Relaxed structures: CH on Mo0.25W0.75Te2

In the stack, the two sheets are strained by up to about 3% to share a cell.

The stack (C50H50Mo3Te24W9), relaxed in r2SCAN+rVV10:
136
Lattice="12.4516 0 0 -6.2258 10.7834 0 0 0 23.3151" pbc="T T F"
Te 2.075 0 7.018
Te 8.302 0 7.022
Te -1.037 1.797 7.018
Te 5.188 1.798 7.017
Te 2.075 3.594 7.022
Te 8.301 3.594 7.018
Te -1.037 5.392 7.018
Te 5.189 5.392 7.018
Te -4.151 7.189 7.022
Te 2.075 7.189 7.018
Te -1.037 8.986 7.018
Te 5.188 8.987 7.018
Mo 0 0 8.798
W 6.221 0 8.796
W 3.116 1.792 8.799
W 9.342 1.803 8.8
W -0.006 3.594 8.8
Mo 6.226 3.595 8.797
W -3.11 5.387 8.797
W 3.116 5.396 8.796
Mo 0 7.189 8.798
W 6.22 7.189 8.8
W -3.11 8.992 8.8
W 3.116 8.981 8.8
Te 2.075 0.001 10.58
Te 8.3 0 10.576
Te -1.037 1.797 10.581
Te 5.189 1.798 10.579
Te 2.076 3.594 10.575
Te 8.3 3.595 10.58
Te -1.037 5.392 10.58
Te 5.188 5.39 10.579
Te -4.15 7.189 10.576
Te 2.075 7.188 10.58
Te -1.037 8.987 10.58
Te 5.189 8.987 10.581
H 0.311 1.608 13.639
H 2.801 1.608 13.638
H 5.291 1.608 13.643
H 7.781 1.608 13.639
H 10.27 1.608 13.64
H -0.935 3.764 13.639
H 1.554 3.765 13.642
H 4.046 3.764 13.638
H 6.536 3.764 13.638
H 9.027 3.765 13.641
H -2.181 5.921 13.64
H 0.31 5.921 13.639
H 2.801 5.921 13.639
H 5.291 5.922 13.642
H 7.781 5.921 13.639
H -3.425 8.079 13.64
H -0.935 8.077 13.641
H 1.555 8.079 13.64
H 4.045 8.078 13.639
H 6.536 8.078 13.639
H -4.671 10.234 13.641
H -2.18 10.235 13.639
H 0.31 10.235 13.638
H 2.801 10.234 13.641
H 5.291 10.235 13.64
C 0.31 1.608 14.747
C 2.8 1.608 14.746
C 5.291 1.608 14.749
C 7.781 1.608 14.747
C 10.271 1.608 14.747
C -0.935 3.764 14.747
C 1.555 3.764 14.749
C 4.045 3.764 14.746
C 6.536 3.764 14.746
C 9.026 3.764 14.748
C -2.181 5.921 14.747
C 0.31 5.921 14.747
C 2.8 5.921 14.747
C 5.291 5.921 14.749
C 7.781 5.921 14.747
C -3.425 8.078 14.747
C -0.935 8.077 14.748
C 1.555 8.078 14.748
C 4.045 8.078 14.747
C 6.536 8.078 14.747
C -4.671 10.234 14.748
C -2.18 10.234 14.747
C 0.31 10.234 14.746
C 2.801 10.234 14.748
C 5.291 10.235 14.747
C 0.31 0.17 15.212
C 2.8 0.17 15.211
C 5.291 0.17 15.212
C 7.781 0.17 15.211
C 10.271 0.17 15.212
C -0.935 2.326 15.211
C 1.555 2.327 15.211
C 4.045 2.327 15.211
C 6.536 2.327 15.211
C 9.026 2.327 15.211
C -2.18 4.483 15.211
C 0.31 4.483 15.212
C 2.8 4.483 15.211
C 5.29 4.483 15.211
C 7.781 4.483 15.211
C -3.426 6.64 15.211
C -0.935 6.64 15.211
C 1.555 6.64 15.211
C 4.045 6.64 15.212
C 6.536 6.64 15.212
C -4.671 8.796 15.212
C -2.18 8.797 15.211
C 0.31 8.797 15.211
C 2.8 8.796 15.212
C 5.29 8.797 15.211
H 0.31 0.17 16.319
H 2.801 0.17 16.318
H 5.291 0.169 16.319
H 7.781 0.17 16.318
H 10.271 0.17 16.319
H -0.935 2.327 16.318
H 1.555 2.326 16.318
H 4.045 2.327 16.318
H 6.536 2.327 16.319
H 9.026 2.326 16.318
H -2.18 4.484 16.318
H 0.31 4.484 16.319
H 2.801 4.484 16.318
H 5.291 4.483 16.318
H 7.781 4.484 16.318
H -3.425 6.64 16.318
H -0.935 6.64 16.318
H 1.555 6.64 16.318
H 4.045 6.64 16.319
H 6.536 6.64 16.319
H -4.671 8.796 16.319
H -2.18 8.797 16.318
H 0.31 8.797 16.318
H 2.801 8.797 16.319
H 5.291 8.797 16.318
